Relaxed point defects in MgSn3O7 (Cc)

Each is one defect in a periodic cell, named by the atoms that it adds and removes. Nearby atoms may have rearranged, and its site needn't be the most stable one. Unless it was free, the lattice is the bulk crystal's, which may come from another functional.

One interstitial Sn atom (Mg8O56Sn25, charge +2), loosely relaxed in r2SCAN:
89
Lattice="4.6335 2.5235 9.2453 6.3123 0 -9.2593 3.1561 10.0939 -4.6296" pbc="T T T"
O 7.989 7.222 -10.286
O 9.439 9.662 -10.138
Sn 8.035 3.821 -9.036
Sn 8.006 8.856 -8.995
O 6.232 2.98 -7.977
O 6.42 7.964 -8.003
O 9.679 8.04 -7.95
O 11.058 10.342 -7.899
O 7.835 10.52 -7.878
O 7.784 5.376 -7.764
Mg 9.415 6.25 -7.161
Sn 6.46 1.101 -6.731
Sn 4.775 3.79 -6.704
Sn 6.484 6.442 -6.671
Sn 10.956 8.816 -6.477
O 8.053 2.052 -5.689
O 4.86 7.201 -5.676
O 4.824 2.111 -5.62
O 9.437 4.774 -5.584
O 8.137 7.099 -5.637
O 6.285 9.646 -5.558
O 9.453 9.812 -5.594
O 6.126 4.628 -5.469
O 10.951 7.086 -5.4
Mg 7.838 3.823 -4.852
Mg 7.869 8.87 -4.811
Sn 4.858 8.86 -4.387
Sn 12.621 11.362 -4.331
Sn 9.402 6.278 -4.165
Sn 9.39 11.363 -4.225
Sn 4.87 3.794 -3.854
O 3.199 2.895 -3.265
O 6.595 2.939 -3.302
O 7.849 5.309 -3.29
O 11.039 5.423 -3.297
O 3.286 7.981 -3.347
O 6.543 8.092 -3.35
O 7.879 10.418 -3.313
O 4.731 10.529 -3.284
O 11.021 10.551 -3.307
O 9.356 2.991 -3.141
O 4.727 5.581 -3.134
O 9.368 8.02 -3.076
Mg 6.29 1.151 -2.508
Mg 6.334 6.366 -2.438
Sn 11.063 8.909 -2.092
Sn 3.259 1.194 -2.038
Sn 3.261 6.367 -2.007
Sn 7.832 3.769 -1.859
Sn 7.8 8.936 -1.903
O 4.957 2.073 -1.068
O 9.498 4.577 -1.06
O 1.669 2.128 -1.012
O 4.969 7.107 -0.97
O 9.46 9.66 -0.976
O 6.275 9.846 -0.983
O 3.153 4.701 -0.881
O 6.35 4.768 -0.924
O 7.694 7.141 -0.891
O 11.111 7.203 -0.936
O 7.799 2.049 -0.791
O 10.962 12.115 -0.824
Sn 9.461 6.388 -0.257
Mg 4.711 3.829 -0.151
Mg 4.713 8.865 -0.159
Sn 9.438 11.344 0.277
Sn 6.202 11.36 0.419
Sn 6.228 6.305 0.488
O 3.37 3.048 1.296
O 7.981 5.471 1.311
O 7.857 10.531 1.3
O 4.736 5.333 1.385
O 9.39 2.944 1.502
O 6.168 2.997 1.497
O 9.355 8.003 1.453
O 6.247 8.032 1.581
Mg 3.126 1.283 2.098
Sn 7.812 3.615 2.601
Sn 7.825 9.006 2.642
Sn 4.653 3.824 2.799
O 6.343 4.668 3.621
O 6.254 9.697 3.69
O 4.617 2.054 3.812
O 7.947 7.123 3.803
O 7.815 12.155 3.788
Sn 6.288 6.316 4.944
O 6.264 2.937 6.09
O 6.289 8.043 6.082
Sn 4.761 3.715 7.19

One interstitial Sn atom (Mg8O56Sn25, charge +3, atomic moments summing to 0.9 μB), loosely relaxed in r2SCAN:
89
Lattice="4.6335 2.5235 9.2453 6.3123 0 -9.2593 3.1561 10.0939 -4.6296" pbc="T T T"
O 7.985 7.219 -10.283
O 9.431 9.657 -10.139
Sn 8.029 3.825 -9.036
Sn 8.005 8.854 -8.989
O 6.219 2.987 -7.979
O 6.418 7.962 -8.001
O 9.68 8.039 -7.946
O 11.063 10.341 -7.901
O 7.83 10.52 -7.879
O 7.774 5.372 -7.757
Mg 9.414 6.244 -7.169
Sn 6.456 1.093 -6.73
Sn 4.773 3.791 -6.691
Sn 6.482 6.444 -6.669
Sn 10.959 8.816 -6.478
O 8.043 2.049 -5.689
O 4.857 7.195 -5.682
O 4.823 2.101 -5.632
O 9.445 4.775 -5.587
O 8.132 7.094 -5.635
O 6.28 9.644 -5.556
O 9.458 9.811 -5.597
O 6.12 4.624 -5.455
O 10.958 7.089 -5.395
Mg 7.842 3.823 -4.856
Mg 7.869 8.87 -4.813
Sn 4.854 8.863 -4.386
Sn 12.621 11.359 -4.334
Sn 9.405 6.276 -4.168
Sn 9.393 11.36 -4.227
Sn 4.871 3.808 -3.836
O 3.207 2.895 -3.273
O 6.586 2.942 -3.3
O 7.856 5.308 -3.288
O 11.046 5.419 -3.305
O 3.286 7.982 -3.348
O 6.541 8.098 -3.346
O 7.883 10.421 -3.314
O 4.72 10.539 -3.292
O 11.026 10.549 -3.311
O 9.354 2.987 -3.141
O 4.725 5.592 -3.128
O 9.367 8.019 -3.077
Mg 6.289 1.146 -2.512
Mg 6.34 6.37 -2.438
Sn 11.06 8.907 -2.09
Sn 3.26 1.191 -2.034
Sn 3.257 6.373 -2.002
Sn 7.834 3.767 -1.862
Sn 7.803 8.942 -1.905
O 4.956 2.074 -1.066
O 9.5 4.578 -1.063
O 1.668 2.136 -1.017
O 4.973 7.109 -0.965
O 9.463 9.661 -0.978
O 6.277 9.849 -0.987
O 3.146 4.705 -0.877
O 6.357 4.771 -0.924
O 7.709 7.142 -0.887
O 11.087 7.197 -0.924
O 7.8 2.051 -0.791
O 10.959 12.113 -0.821
Mg 4.709 3.833 -0.152
Sn 9.453 6.372 -0.237
Mg 4.713 8.869 -0.162
Sn 9.438 11.344 0.28
Sn 6.204 11.357 0.416
Sn 6.229 6.309 0.485
O 3.364 3.055 1.297
O 8.002 5.489 1.289
O 7.861 10.526 1.295
O 4.745 5.333 1.384
O 9.384 2.948 1.498
O 6.175 2.997 1.499
O 9.351 7.994 1.458
O 6.254 8.028 1.584
Mg 3.122 1.284 2.089
Sn 7.815 3.605 2.603
Sn 7.824 9.005 2.636
Sn 4.657 3.825 2.797
O 6.358 4.673 3.606
O 6.262 9.69 3.689
O 4.618 2.06 3.816
O 7.946 7.125 3.807
O 7.81 12.154 3.786
Sn 6.292 6.318 4.943
O 6.263 2.939 6.091
O 6.285 8.036 6.093
Sn 4.761 3.713 7.187

O in place of one Mg atom (Mg7O57Sn24, charge +2), loosely relaxed in r2SCAN:
88
Lattice="4.6335 2.5235 9.2453 6.3123 0 -9.2593 3.1561 10.0939 -4.6296" pbc="T T T"
O 8.011 7.228 -10.315
O 9.441 9.8 -10.171
Sn 8.02 8.905 -9.062
Sn 7.995 3.819 -9.042
O 6.416 2.881 -8.043
O 6.453 8.004 -8.037
O 9.7 8.094 -7.982
O 11.062 10.402 -7.918
O 7.852 5.428 -7.794
O 7.841 10.486 -7.832
Mg 9.466 6.304 -7.145
Sn 6.284 1.214 -6.859
Sn 6.469 6.437 -6.773
Sn 10.993 8.84 -6.49
O 4.83 2.168 -5.69
O 6.604 4.165 -5.658
O 7.893 2.299 -5.597
O 9.509 4.857 -5.643
O 4.928 7.13 -5.608
O 8.061 7.085 -5.63
O 9.481 9.812 -5.59
O 6.283 9.686 -5.474
O 10.899 7.108 -5.399
O 7.634 3.587 -5.086
Mg 7.888 8.865 -4.767
Sn 4.761 3.674 -4.256
Sn 4.851 8.862 -4.344
Sn 12.597 11.335 -4.349
Sn 9.425 11.357 -4.18
Sn 9.314 6.233 -4.137
O 3.276 7.936 -3.365
O 3.179 2.845 -3.319
O 10.991 5.426 -3.286
O 6.513 8.111 -3.26
O 7.936 10.375 -3.264
O 11.046 10.485 -3.311
O 6.376 2.97 -3.203
O 4.711 5.397 -3.233
O 7.8 5.416 -3.185
O 4.698 10.518 -3.151
O 9.335 8.031 -3.092
O 9.397 2.956 -2.986
Mg 6.276 1.173 -2.458
Mg 6.234 6.314 -2.476
Sn 3.259 6.28 -2.086
Sn 3.247 1.194 -2.046
Sn 11.02 8.844 -2.015
Sn 7.801 3.829 -1.917
Sn 7.818 8.885 -1.818
O 4.918 2.022 -0.98
O 1.696 2.147 -1.021
O 9.436 4.675 -0.979
O 4.948 7.108 -1.027
O 9.468 9.726 -0.968
O 6.284 9.968 -0.952
O 3.118 4.675 -0.885
O 6.311 4.789 -0.939
O 7.772 2.065 -0.808
O 10.951 7.191 -0.772
O 10.953 12.24 -0.815
O 7.788 7.194 -0.69
Mg 4.709 3.832 -0.199
Mg 4.702 8.916 -0.228
Sn 9.439 6.319 0.3
Sn 9.464 11.397 0.297
Sn 6.233 6.307 0.465
Sn 6.345 11.346 0.602
O 3.331 3.019 1.337
O 4.727 5.327 1.344
O 7.878 5.471 1.347
O 7.973 10.428 1.365
O 9.286 2.936 1.476
O 6.175 2.995 1.544
O 6.238 8.04 1.566
O 9.491 7.9 1.686
Mg 3.197 1.205 2.023
Sn 7.818 3.822 2.615
Sn 7.92 8.781 2.689
Sn 4.65 3.81 2.77
O 6.332 9.693 3.632
O 6.274 4.666 3.656
O 4.587 2.089 3.891
O 7.825 7.1 3.886
O 7.823 12.203 3.886
Sn 6.232 6.307 4.957
O 6.212 7.99 6.148
O 6.201 2.927 6.183
Sn 4.712 3.802 7.307

O in place of one Mg atom (Mg7O57Sn24, charge -2), loosely relaxed in r2SCAN:
88
Lattice="4.6335 2.5235 9.2453 6.3123 0 -9.2593 3.1561 10.0939 -4.6296" pbc="T T T"
O 8.004 7.222 -10.316
O 9.422 9.793 -10.122
Sn 7.998 3.814 -8.984
Sn 8.004 8.894 -9.047
O 6.403 2.862 -8.094
O 6.444 7.974 -8.005
O 9.698 8.074 -7.964
O 7.842 5.477 -7.871
O 11.061 10.373 -7.862
O 7.833 10.463 -7.796
Mg 9.446 6.28 -7.148
Sn 6.442 6.347 -6.749
Sn 6.477 1.441 -6.57
Sn 11.004 8.842 -6.468
O 8.264 1.844 -5.666
O 9.538 4.86 -5.675
O 8.097 7.102 -5.663
O 4.87 7.237 -5.677
O 4.759 2.144 -5.62
O 6.987 3.589 -5.566
O 9.481 9.803 -5.559
O 6.095 4.848 -5.456
O 6.281 9.708 -5.475
O 10.947 7.137 -5.373
Mg 7.869 8.847 -4.789
Sn 4.891 3.733 -4.3
Sn 4.831 8.891 -4.348
Sn 12.613 11.409 -4.281
Sn 9.327 6.179 -4.205
Sn 9.408 11.341 -4.154
O 3.269 7.928 -3.352
O 3.243 2.877 -3.321
O 11.021 5.426 -3.292
O 6.513 8.074 -3.309
O 11.046 10.489 -3.283
O 4.665 5.41 -3.17
O 7.913 10.357 -3.246
O 4.645 10.496 -3.168
O 6.319 2.959 -3.067
O 7.844 5.448 -3.141
O 9.35 8 -3.11
O 9.414 2.954 -2.98
Mg 6.223 6.297 -2.489
Mg 6.265 1.161 -2.438
Sn 3.248 6.278 -2.065
Sn 3.244 1.222 -2.046
Sn 7.792 3.803 -1.971
Sn 11.024 8.816 -2.016
Sn 7.847 8.822 -1.845
O 1.696 2.167 -1.027
O 9.419 4.649 -0.98
O 4.939 7.106 -1.003
O 9.483 9.696 -0.979
O 4.9 1.984 -0.934
O 3.109 4.665 -0.863
O 6.319 4.775 -0.927
O 6.382 9.759 -0.902
O 10.95 7.158 -0.804
O 10.936 12.202 -0.794
O 7.78 2.082 -0.746
O 7.785 7.116 -0.736
Mg 4.709 3.811 -0.199
Mg 4.698 8.917 -0.217
Sn 9.437 6.305 0.297
Sn 9.445 11.362 0.33
Sn 6.239 6.293 0.466
Sn 6.245 11.394 0.484
O 3.375 2.992 1.299
O 4.737 5.319 1.34
O 7.88 5.465 1.358
O 7.887 10.488 1.352
O 6.194 2.988 1.543
O 9.38 8.012 1.502
O 9.392 2.973 1.561
O 6.227 8.016 1.58
Mg 3.123 1.181 2.117
Sn 7.866 3.787 2.62
Sn 7.897 8.824 2.676
Sn 4.636 3.79 2.786
O 6.297 4.647 3.642
O 6.32 9.722 3.674
O 4.673 2.059 3.871
O 7.806 7.146 3.879
O 7.809 12.203 3.86
Sn 6.281 6.294 4.942
O 6.213 2.933 6.186
O 6.217 7.977 6.16
Sn 4.71 3.802 7.304

O in place of one Mg atom (Mg7O57Sn24, charge +1, atomic moments summing to 0.9 μB), loosely relaxed in r2SCAN:
88
Lattice="4.6335 2.5235 9.2453 6.3123 0 -9.2593 3.1561 10.0939 -4.6296" pbc="T T T"
O 8.011 7.228 -10.326
O 9.429 9.778 -10.165
Sn 8.009 8.894 -9.054
Sn 7.997 3.829 -9.03
O 6.417 2.879 -8.033
O 6.446 7.984 -8.026
O 9.704 8.089 -7.975
O 11.058 10.4 -7.91
O 7.866 5.45 -7.834
O 7.83 10.474 -7.826
Mg 9.467 6.299 -7.15
Sn 6.291 1.217 -6.825
Sn 6.484 6.39 -6.768
Sn 10.996 8.843 -6.487
O 4.812 2.151 -5.689
O 7.878 2.272 -5.601
O 6.528 4.221 -5.623
O 9.546 4.884 -5.649
O 4.935 7.128 -5.622
O 8.07 7.085 -5.633
O 9.481 9.808 -5.585
O 6.279 9.687 -5.472
O 10.931 7.133 -5.384
O 7.657 3.637 -5.123
Mg 7.884 8.86 -4.773
Sn 4.8 3.676 -4.26
Sn 4.849 8.861 -4.347
Sn 12.598 11.34 -4.347
Sn 9.415 11.353 -4.18
Sn 9.338 6.235 -4.146
O 3.276 7.933 -3.369
O 3.198 2.849 -3.318
O 11.013 5.44 -3.276
O 6.51 8.108 -3.26
O 7.926 10.376 -3.256
O 11.041 10.483 -3.313
O 6.365 2.961 -3.175
O 4.708 5.41 -3.237
O 7.819 5.433 -3.177
O 4.689 10.512 -3.15
O 9.338 8.035 -3.092
O 9.401 2.964 -2.989
Mg 6.259 1.173 -2.459
Mg 6.234 6.31 -2.478
Sn 3.263 6.277 -2.088
Sn 3.249 1.2 -2.04
Sn 11.021 8.84 -2.013
Sn 7.786 3.819 -1.94
Sn 7.812 8.884 -1.821
O 4.907 2.003 -0.957
O 1.698 2.15 -1.012
O 9.425 4.664 -0.979
O 4.948 7.114 -1.024
O 9.462 9.721 -0.969
O 6.277 9.963 -0.952
O 3.119 4.669 -0.894
O 6.312 4.788 -0.94
O 7.774 2.066 -0.796
O 10.948 7.179 -0.784
O 10.944 12.223 -0.817
O 7.788 7.191 -0.694
Mg 4.705 3.823 -0.204
Mg 4.692 8.915 -0.221
Sn 9.445 6.308 0.301
Sn 9.464 11.391 0.309
Sn 6.236 6.307 0.46
Sn 6.318 11.365 0.582
O 3.34 3.026 1.332
O 4.737 5.329 1.338
O 7.876 5.464 1.342
O 7.951 10.438 1.357
O 9.295 2.932 1.483
O 6.179 2.991 1.545
O 6.24 8.039 1.565
O 9.48 7.91 1.66
Mg 3.177 1.219 2.029
Sn 7.82 3.812 2.62
Sn 7.922 8.784 2.685
Sn 4.652 3.814 2.768
O 6.334 9.698 3.63
O 6.28 4.664 3.653
O 4.588 2.088 3.888
O 7.837 7.101 3.881
O 7.823 12.204 3.879
Sn 6.257 6.305 4.956
O 6.217 7.993 6.146
O 6.2 2.929 6.186
Sn 4.712 3.811 7.307

O in place of one Mg atom (Mg7O57Sn24, charge -1, atomic moments summing to 0.9 μB), loosely relaxed in r2SCAN:
88
Lattice="4.6335 2.5235 9.2453 6.3123 0 -9.2593 3.1561 10.0939 -4.6296" pbc="T T T"
O 7.99 7.217 -10.309
O 9.433 9.703 -10.134
Sn 8.004 3.821 -8.983
Sn 8 8.88 -9.029
O 6.428 2.881 -7.993
O 6.418 8.006 -8.016
O 7.832 5.507 -7.877
O 9.687 8.065 -7.943
O 11.047 10.37 -7.87
O 7.831 10.481 -7.821
Mg 9.45 6.272 -7.132
Sn 6.451 6.413 -6.762
Sn 6.467 1.259 -6.644
Sn 10.983 8.848 -6.464
O 7.033 3.851 -5.81
O 8.181 1.868 -5.691
O 4.855 2.187 -5.651
O 9.541 4.855 -5.654
O 4.869 7.201 -5.671
O 8.088 7.102 -5.649
O 9.467 9.817 -5.563
O 6.286 9.673 -5.493
O 6.192 4.84 -5.375
O 10.936 7.138 -5.367
Mg 7.878 8.853 -4.766
Sn 4.842 8.849 -4.364
Sn 12.605 11.379 -4.301
Sn 4.805 3.721 -4.243
Sn 9.331 6.189 -4.182
Sn 9.4 11.354 -4.154
O 3.266 7.92 -3.357
O 3.203 2.861 -3.311
O 11.017 5.431 -3.278
O 6.519 8.061 -3.301
O 11.038 10.487 -3.293
O 6.384 2.969 -3.197
O 4.672 5.42 -3.173
O 7.905 10.366 -3.243
O 4.683 10.462 -3.205
O 7.841 5.443 -3.139
O 9.347 8.01 -3.102
O 9.407 2.952 -2.987
Mg 6.26 1.187 -2.459
Mg 6.231 6.295 -2.465
Sn 3.247 6.289 -2.053
Sn 3.246 1.204 -2.033
Sn 7.798 3.801 -1.962
Sn 11.018 8.819 -2.004
Sn 7.832 8.827 -1.836
O 4.913 2.008 -0.961
O 1.691 2.151 -1.009
O 9.432 4.642 -0.959
O 4.947 7.088 -0.995
O 9.473 9.696 -0.97
O 3.107 4.669 -0.869
O 6.321 4.761 -0.93
O 6.355 9.767 -0.905
O 7.774 2.078 -0.761
O 10.949 7.147 -0.784
O 10.941 12.218 -0.791
O 7.799 7.124 -0.707
Mg 4.7 3.819 -0.193
Mg 4.714 8.879 -0.174
Sn 9.453 6.289 0.317
Sn 9.422 11.381 0.311
Sn 6.249 6.283 0.47
Sn 6.205 11.399 0.459
O 3.375 3.007 1.303
O 4.742 5.321 1.345
O 7.871 10.485 1.334
O 7.891 5.454 1.367
O 6.209 2.994 1.559
O 9.391 2.952 1.56
O 6.218 8.013 1.578
O 9.42 7.969 1.577
Mg 3.118 1.202 2.124
Sn 7.884 3.804 2.647
Sn 7.882 8.824 2.652
Sn 4.651 3.803 2.782
O 6.308 4.662 3.649
O 6.315 9.704 3.665
O 4.642 2.066 3.865
O 7.814 7.141 3.886
O 7.808 12.187 3.862
Sn 6.259 6.307 4.951
O 6.207 2.935 6.186
O 6.212 7.983 6.167
Sn 4.707 3.793 7.306

O in place of one Sn atom (Mg8O57Sn23, charge +2, atomic moments summing to 1.6 μB), loosely relaxed in r2SCAN:
88
Lattice="4.6335 2.5235 9.2453 6.3123 0 -9.2593 3.1561 10.0939 -4.6296" pbc="T T T"
O 8.033 7.116 -10.233
O 9.447 9.606 -10.165
Sn 8.02 8.846 -8.988
O 7.686 5.525 -8.018
O 6.441 7.949 -7.965
O 9.673 8.023 -7.92
O 11.043 10.356 -7.883
O 6.353 2.98 -7.792
O 7.952 10.476 -7.839
Mg 9.376 6.218 -7.179
Sn 6.417 1.181 -6.619
Sn 6.362 6.332 -6.647
Sn 10.947 8.838 -6.455
O 8.098 2.006 -5.613
O 4.853 2.128 -5.628
O 6.267 4.604 -5.594
O 9.423 4.794 -5.623
O 8.073 7.077 -5.642
O 4.824 7.217 -5.627
O 6.28 9.767 -5.505
O 9.464 9.819 -5.537
O 10.942 7.112 -5.354
Mg 7.855 3.796 -4.813
Mg 7.847 8.87 -4.796
Sn 4.84 3.8 -4.376
Sn 4.843 8.913 -4.398
Sn 12.584 11.42 -4.36
Sn 9.38 6.297 -4.176
Sn 9.374 11.353 -4.132
O 3.263 2.879 -3.357
O 3.251 8.02 -3.406
O 6.519 3.046 -3.325
O 7.862 5.347 -3.262
O 11.036 5.429 -3.294
O 6.489 8.085 -3.312
O 11.058 10.529 -3.287
O 4.638 10.565 -3.261
O 7.88 10.359 -3.245
O 9.308 3.009 -3.099
O 4.66 5.397 -3.128
O 9.341 8.046 -3.091
Mg 6.342 1.26 -2.467
Mg 6.255 6.304 -2.467
Sn 3.253 6.43 -2.172
Sn 3.374 1.212 -2.13
Sn 11.014 8.918 -2.021
Sn 7.786 3.842 -1.83
Sn 7.807 8.857 -1.827
O 4.978 2.04 -1.023
O 1.798 2.275 -0.989
O 2.942 4.229 -0.995
O 4.872 7.046 -0.997
O 10.712 7.166 -0.986
O 9.451 9.741 -0.976
O 6.287 9.823 -0.957
O 9.472 4.669 -0.944
O 6.26 4.76 -0.918
O 7.764 2.073 -0.797
O 7.729 7.1 -0.767
O 10.974 12.201 -0.737
O 1.888 3.61 -0.529
Mg 4.693 3.747 -0.075
Mg 4.717 8.837 -0.135
Sn 9.416 6.344 0.362
Sn 9.455 11.368 0.356
Sn 6.213 6.274 0.498
Sn 6.238 11.327 0.475
O 4.674 5.314 1.325
O 3.622 2.914 1.39
O 7.868 5.455 1.362
O 7.88 10.499 1.375
O 9.392 2.956 1.534
O 9.345 8.031 1.534
O 6.286 2.996 1.561
O 6.173 8.031 1.551
Mg 3.079 1.242 2.108
Sn 7.84 8.847 2.649
Sn 7.885 3.779 2.65
Sn 4.675 3.781 2.814
O 6.302 4.674 3.643
O 6.281 9.708 3.672
O 7.799 12.245 3.8
O 7.806 7.17 3.866
O 4.66 2.099 3.992
Sn 6.296 6.311 4.941
O 6.249 3.006 6.226
O 6.243 7.983 6.212
Sn 4.64 3.776 7.196

O in place of one Sn atom (Mg8O57Sn23, charge -2), loosely relaxed in r2SCAN:
88
Lattice="4.6335 2.5235 9.2453 6.3123 0 -9.2593 3.1561 10.0939 -4.6296" pbc="T T T"
O 7.982 7.217 -10.316
O 9.422 9.678 -10.205
Sn 8.043 3.794 -9.006
Sn 8.005 8.889 -9.012
O 9.687 8.016 -8.056
O 6.437 2.868 -7.983
O 6.427 7.94 -7.982
O 11.039 10.366 -7.951
O 7.871 10.492 -7.854
O 7.813 5.417 -7.819
Mg 9.38 6.299 -7.152
Sn 6.396 1.221 -6.71
Sn 6.403 6.289 -6.684
Sn 10.953 8.831 -6.537
O 8.097 2.032 -5.654
O 4.818 2.152 -5.712
O 4.835 7.224 -5.675
O 9.49 9.716 -5.682
O 9.435 4.773 -5.588
O 8.082 7.105 -5.634
O 6.246 4.663 -5.502
O 6.237 9.743 -5.472
O 10.931 7.095 -5.401
Mg 7.923 9 -4.898
Mg 7.832 3.806 -4.819
Sn 4.834 3.781 -4.358
Sn 4.785 8.883 -4.397
Sn 12.456 11.386 -4.397
Sn 9.377 6.299 -4.181
O 3.23 2.921 -3.398
O 3.177 7.947 -3.402
O 10.787 10.288 -3.351
O 6.521 2.996 -3.329
O 7.86 5.338 -3.276
O 11.013 5.458 -3.289
O 6.557 8.127 -3.321
O 8.191 10.317 -3.279
O 9.378 3.05 -3.162
O 4.673 5.463 -3.23
O 4.713 10.487 -3.186
O 9.479 11.08 -3.183
O 9.373 7.934 -2.979
Mg 6.258 6.297 -2.532
Mg 6.253 1.246 -2.18
Sn 3.26 1.254 -2.096
Sn 3.26 6.282 -2.059
Sn 7.802 3.802 -1.861
Sn 11.013 8.765 -1.911
Sn 7.841 8.79 -1.814
O 4.773 2.067 -1.152
O 1.658 2.18 -1.064
O 4.97 7.113 -1.056
O 9.441 4.682 -0.986
O 6.289 4.782 -0.97
O 6.34 9.832 -0.985
O 7.843 2.053 -0.936
O 9.45 9.623 -0.877
O 3.183 4.683 -0.822
O 10.932 12.179 -0.808
O 7.775 7.081 -0.744
O 10.965 7.111 -0.742
Mg 4.7 8.884 -0.219
Mg 4.806 3.637 -0.12
Sn 9.442 11.353 0.318
Sn 9.451 6.29 0.357
Sn 6.203 6.267 0.456
Sn 6.222 11.361 0.464
O 3.361 3.01 1.337
O 7.863 10.494 1.343
O 4.681 5.418 1.406
O 7.871 5.483 1.354
O 9.314 2.906 1.515
O 6.162 3.244 1.546
O 6.208 8.037 1.516
O 9.365 7.993 1.537
Mg 3.165 1.237 2.133
Sn 7.806 3.786 2.608
Sn 7.855 8.838 2.644
Sn 4.677 3.848 2.784
O 6.29 4.684 3.729
O 6.275 9.684 3.652
O 4.619 2.048 3.833
O 7.786 7.177 3.838
O 7.752 12.228 3.834
Sn 6.272 6.34 4.945
O 6.201 2.936 6.153
O 6.199 7.992 6.188
Sn 4.7 3.809 7.257

O in place of one Sn atom (Mg8O57Sn23, charge -4), loosely relaxed in r2SCAN:
88
Lattice="4.6335 2.5235 9.2453 6.3123 0 -9.2593 3.1561 10.0939 -4.6296" pbc="T T T"
O 8.047 7.155 -10.244
O 9.445 9.681 -10.209
Sn 8.036 3.859 -9.058
Sn 8.02 8.861 -9.035
O 6.447 2.91 -8.019
O 6.415 7.931 -8.021
O 9.701 8.021 -8.025
O 7.903 10.446 -7.855
O 11.034 10.365 -7.923
O 7.814 5.449 -7.82
Mg 9.383 6.299 -7.125
Sn 6.423 1.233 -6.733
Sn 6.408 6.306 -6.688
Sn 10.98 8.831 -6.503
O 4.857 2.154 -5.704
O 4.838 7.188 -5.681
O 8.103 2.039 -5.649
O 9.461 4.781 -5.574
O 8.095 7.106 -5.634
O 6.213 9.638 -5.583
O 9.52 9.714 -5.639
O 6.266 4.661 -5.512
O 10.959 7.1 -5.37
Mg 7.926 9.007 -4.903
Mg 7.858 3.815 -4.819
Sn 4.86 3.766 -4.359
Sn 4.824 8.851 -4.373
Sn 12.474 11.346 -4.334
Sn 9.393 6.303 -4.166
O 3.258 2.878 -3.42
O 3.264 7.915 -3.374
O 6.546 2.984 -3.336
O 7.879 5.321 -3.267
O 11.021 5.438 -3.28
O 6.48 7.999 -3.328
O 7.656 10.182 -3.323
O 11.136 10.416 -3.265
O 4.701 5.418 -3.217
O 4.722 10.505 -3.209
O 9.38 3.039 -3.133
O 8.398 11.451 -3.085
O 9.36 7.986 -3.044
Mg 6.269 6.243 -2.489
Mg 6.283 1.219 -2.174
Sn 3.257 1.203 -2.129
Sn 3.289 6.255 -2.05
Sn 11.029 8.898 -2.043
Sn 7.785 8.809 -1.857
Sn 7.825 3.778 -1.849
O 4.769 2.032 -1.226
O 1.674 2.178 -1.076
O 6.299 4.742 -0.956
O 9.463 4.698 -1.001
O 4.984 7.08 -1.021
O 9.42 9.665 -0.959
O 7.878 2.042 -0.938
O 6.311 9.823 -0.918
O 3.257 4.653 -0.82
O 7.768 7.08 -0.784
O 10.97 7.199 -0.801
O 10.953 12.207 -0.802
Mg 4.704 8.857 -0.189
Mg 4.847 3.483 -0.064
Sn 9.473 6.335 0.296
Sn 9.437 11.35 0.27
Sn 6.213 6.221 0.477
Sn 6.222 11.35 0.485
O 7.926 5.527 1.35
O 7.882 10.482 1.341
O 3.276 3.11 1.355
O 9.377 2.979 1.493
O 6.234 3.378 1.503
O 4.685 5.453 1.468
O 6.214 8.014 1.514
O 9.384 8.006 1.508
Mg 3.166 1.297 2.107
Sn 7.849 3.794 2.595
Sn 7.872 8.815 2.625
Sn 4.699 3.813 2.769
O 6.328 9.665 3.62
O 6.311 4.673 3.733
O 7.812 7.153 3.833
O 7.766 12.202 3.857
O 4.597 2.15 3.994
Sn 6.295 6.312 4.955
O 6.206 2.928 6.141
O 6.259 7.913 6.223
Sn 4.716 3.778 7.27

O in place of one Sn atom (Mg8O57Sn23, charge +1, atomic moments summing to 2.5 μB), loosely relaxed in r2SCAN:
88
Lattice="4.6335 2.5235 9.2453 6.3123 0 -9.2593 3.1561 10.0939 -4.6296" pbc="T T T"
O 8.02 7.111 -10.231
O 9.447 9.608 -10.153
Sn 8.012 8.835 -8.992
O 7.723 5.487 -7.954
O 6.432 7.947 -7.968
O 9.672 8.029 -7.916
O 11.045 10.354 -7.883
O 6.338 2.956 -7.791
O 7.945 10.471 -7.841
Mg 9.391 6.225 -7.169
Sn 6.422 1.175 -6.619
Sn 6.373 6.328 -6.646
Sn 10.949 8.838 -6.454
O 8.093 2.011 -5.606
O 4.861 2.13 -5.629
O 6.271 4.621 -5.566
O 9.43 4.804 -5.602
O 8.07 7.087 -5.637
O 4.825 7.219 -5.631
O 9.466 9.832 -5.552
O 6.283 9.763 -5.503
O 10.947 7.115 -5.355
Mg 7.859 3.803 -4.806
Mg 7.859 8.874 -4.786
Sn 4.846 3.802 -4.376
Sn 4.84 8.909 -4.397
Sn 12.585 11.395 -4.34
Sn 9.374 6.314 -4.163
Sn 9.384 11.348 -4.122
O 3.273 2.869 -3.371
O 3.255 7.999 -3.396
O 6.522 3.036 -3.317
O 11.032 5.423 -3.306
O 6.469 8.081 -3.316
O 7.862 10.377 -3.257
O 11.054 10.497 -3.275
O 4.639 10.553 -3.254
O 7.864 5.346 -3.247
O 9.292 8.095 -3.17
O 9.313 3.004 -3.095
O 4.656 5.394 -3.127
Mg 6.336 1.253 -2.461
Mg 6.247 6.3 -2.467
Sn 3.233 6.397 -2.154
Sn 3.369 1.215 -2.123
Sn 10.989 8.848 -1.998
Sn 7.795 8.866 -1.851
Sn 7.787 3.834 -1.821
O 4.979 2.039 -1.017
O 1.792 2.272 -1.022
O 2.959 4.273 -1.02
O 4.865 7.036 -0.996
O 10.713 7.176 -0.98
O 6.281 9.822 -0.955
O 9.429 9.753 -0.989
O 9.472 4.642 -0.939
O 6.259 4.75 -0.915
O 7.771 2.061 -0.789
O 7.706 7.111 -0.789
O 10.974 12.213 -0.737
O 1.871 3.645 -0.548
Mg 4.658 3.749 -0.066
Mg 4.716 8.826 -0.138
Sn 9.455 6.384 0.3
Sn 9.452 11.366 0.348
Sn 6.232 6.268 0.492
Sn 6.239 11.325 0.471
O 4.693 5.329 1.34
O 7.904 5.471 1.334
O 3.621 2.948 1.406
O 7.877 10.497 1.374
O 9.397 2.934 1.546
O 9.352 8.034 1.541
O 6.307 2.993 1.566
O 6.179 8.028 1.551
Mg 3.073 1.275 2.079
Sn 7.897 3.796 2.637
Sn 7.846 8.842 2.647
Sn 4.682 3.791 2.823
O 6.314 4.683 3.64
O 6.285 9.705 3.667
O 7.793 12.236 3.81
O 7.806 7.165 3.862
O 4.659 2.107 3.999
Sn 6.298 6.31 4.949
O 6.247 2.994 6.225
O 6.233 7.987 6.188
Sn 4.651 3.783 7.207
